Relaxed structures from a DFT study of SiF adsorbed on Co/Si-terminated CoSi2(110)

They can include metastable forms and reference structures, such as a clean host or a free molecule. Learned potentials proposed many of the starting structures, and made any amorphous part.

A slab (Co30FSi61), relaxed in rev-vdW-DF2 with the first 54 atoms held:
92
Lattice="11.3475 0 0 -3.7825 10.6985 0 0 0 25" pbc="T T F"
Co 0 0 6
Si 6.935 0.446 6
Si 9.456 1.337 6
Co 5.043 1.783 6
Si 0.63 2.229 6
Si 3.152 3.12 6
Co -1.261 3.566 6
Si 5.674 4.012 6
Si 8.195 4.904 6
Co 3.783 5.349 6
Si -0.63 5.795 6
Si 1.891 6.687 6
Co -2.522 7.132 6
Si 4.413 7.578 6
Si 6.935 8.47 6
Co 2.522 8.915 6
Si -1.891 9.361 6
Si 0.63 10.253 6
Si 1.261 0.446 7.891
Co 8.195 0.892 7.891
Si 3.783 1.337 7.891
Si 6.304 2.229 7.891
Co 1.891 2.675 7.891
Si 8.826 3.12 7.891
Si 0 4.012 7.891
Co 6.935 4.458 7.891
Si 2.522 4.904 7.891
Si 5.043 5.795 7.891
Co 0.63 6.241 7.891
Si 7.565 6.687 7.891
Si -1.261 7.578 7.891
Co 5.674 8.024 7.891
Si 1.261 8.47 7.891
Si 3.782 9.361 7.891
Co -0.63 9.807 7.891
Si 6.304 10.253 7.891
Co 0 0 9.783
Si 6.935 0.446 9.783
Si 9.456 1.337 9.783
Co 5.043 1.783 9.783
Si 0.63 2.229 9.783
Si 3.152 3.12 9.783
Co -1.261 3.566 9.783
Si 5.674 4.012 9.783
Si 8.195 4.904 9.783
Co 3.783 5.349 9.783
Si -0.63 5.795 9.783
Si 1.891 6.687 9.783
Co -2.522 7.132 9.783
Si 4.413 7.578 9.783
Si 6.935 8.47 9.783
Co 2.522 8.915 9.783
Si -1.891 9.361 9.783
Si 0.63 10.253 9.783
Co 8.195 0.892 11.636
Co 6.945 4.424 11.613
Si 5.089 5.814 11.614
Si 7.519 6.668 11.614
Co 5.663 8.058 11.613
Si 1.255 0.469 11.691
Si 3.788 1.314 11.691
Si 6.295 2.199 11.667
Co 1.938 2.723 11.71
Si 8.85 3.098 11.665
Si -0.01 4.005 11.691
Si 2.595 4.946 11.735
Si -1.334 7.536 11.735
Si 1.271 8.476 11.692
Si 3.758 9.383 11.665
Co -0.677 9.758 11.71
Si 6.313 10.283 11.667
Co 0.63 6.241 11.798
Si 0.59 2.228 13.491
Si 3.31 3.238 13.498
Si -0.857 5.764 13.482
Si 2.118 6.717 13.482
Si -2.05 9.244 13.498
Si 0.671 10.254 13.491
Co 11.33 0.025 13.558
Si 6.986 0.471 13.558
Si 9.405 1.313 13.558
Co 5.06 1.758 13.559
Co 10.068 3.528 13.567
Si 5.822 3.911 13.596
Si 8.124 4.719 13.604
Co 4.126 5.479 13.625
Co 8.482 7.003 13.625
Si 4.484 7.763 13.604
Si 6.786 8.571 13.596
Co 2.54 8.953 13.567
Si 6.304 6.24 14.654
F 6.304 6.241 16.271

A slab (Co30FSi61), relaxed in rev-vdW-DF2 with the first 54 atoms held:
92
Lattice="11.3475 0 0 -3.7825 10.6985 0 0 0 25" pbc="T T F"
Co 0 0 6
Si 6.935 0.446 6
Si 9.456 1.337 6
Co 5.043 1.783 6
Si 0.63 2.229 6
Si 3.152 3.12 6
Co -1.261 3.566 6
Si 5.674 4.012 6
Si 8.195 4.904 6
Co 3.783 5.349 6
Si -0.63 5.795 6
Si 1.891 6.687 6
Co -2.522 7.132 6
Si 4.413 7.578 6
Si 6.935 8.47 6
Co 2.522 8.915 6
Si -1.891 9.361 6
Si 0.63 10.253 6
Si 1.261 0.446 7.891
Co 8.195 0.892 7.891
Si 3.783 1.337 7.891
Si 6.304 2.229 7.891
Co 1.891 2.675 7.891
Si 8.826 3.12 7.891
Si 0 4.012 7.891
Co 6.935 4.458 7.891
Si 2.522 4.904 7.891
Si 5.043 5.795 7.891
Co 0.63 6.241 7.891
Si 7.565 6.687 7.891
Si -1.261 7.578 7.891
Co 5.674 8.024 7.891
Si 1.261 8.47 7.891
Si 3.782 9.361 7.891
Co -0.63 9.807 7.891
Si 6.304 10.253 7.891
Co 0 0 9.783
Si 6.935 0.446 9.783
Si 9.456 1.337 9.783
Co 5.043 1.783 9.783
Si 0.63 2.229 9.783
Si 3.152 3.12 9.783
Co -1.261 3.566 9.783
Si 5.674 4.012 9.783
Si 8.195 4.904 9.783
Co 3.783 5.349 9.783
Si -0.63 5.795 9.783
Si 1.891 6.687 9.783
Co -2.522 7.132 9.783
Si 4.413 7.578 9.783
Si 6.935 8.47 9.783
Co 2.522 8.915 9.783
Si -1.891 9.361 9.783
Si 0.63 10.253 9.783
Co 8.195 0.906 11.647
Co 1.886 2.68 11.646
Co 6.925 4.45 11.614
Co 0.64 6.248 11.614
Co 5.679 8.018 11.647
Co -0.63 9.793 11.646
Si 1.256 0.44 11.689
Si 3.78 1.331 11.697
Si 6.274 2.225 11.706
Si 8.843 3.133 11.707
Si -0.019 4.017 11.704
Si 2.535 4.913 11.697
Si 5.03 5.785 11.697
Si 7.585 6.681 11.704
Si -1.278 7.566 11.707
Si 1.29 8.474 11.707
Si 3.785 9.368 11.697
Si 6.309 10.258 11.689
Co 0 0 13.549
Si 6.949 0.465 13.535
Si 9.468 1.379 13.534
Si 0.59 2.255 13.529
Si 3.125 3.11 13.538
Si 4.438 7.587 13.537
Si 6.978 8.444 13.527
Si -1.9 9.32 13.535
Si 0.613 10.232 13.537
Co 5.016 1.763 13.576
Co -1.283 3.638 13.634
Si 5.654 3.997 13.581
Si 7.942 4.811 13.562
Co 3.782 5.349 13.561
Si -0.376 5.888 13.562
Si 1.911 6.701 13.581
Co 8.849 7.06 13.634
Co 2.548 8.935 13.576
Si -1.891 5.348 15.149
F -1.892 5.35 16.754
